Relaxed crystal structures

Li2SnF6 (Immm), relaxed in PBE:
{"group": "Immm", "cell": {"a": 7.618, "b": 5.898, "c": 6.736}, "sites": [["Sn", "2a", 0, 0, 0], ["Li", "4f", 0.3138, 0.5, 0], ["F", "4i", 0, 0, 0.301], ["F", "8n", 0.1849, 0.2362, 0]]}

Li2SnF6 (Cmce), relaxed in PBE:
{"group": "Cmce", "cell": {"a": 6.56, "b": 9.108, "c": 8.916}, "sites": [["Sn", "4a", 0, 0, 0], ["Li", "8e", 0.25, 0.242, 0.25], ["F", "8f", 0, 0.1365, 0.1837], ["F", "16g", 0.212, 0.1233, -0.0942]]}

Li2SnF6 (C2/m), relaxed in PBE:
{"group": "C2/m", "cell": {"a": 9.324, "b": 6.729, "c": 5.822, "beta": 126.28}, "sites": [["Li", "4i", 0.3137, 0, 0.7833], ["Sn", "2a", 0, 0, 0], ["F", "4g", 0, 0.3013, 0], ["F", "4i", 0.1506, 0, 0.8636], ["F", "4i", 0.2175, 0, 0.3995]]}
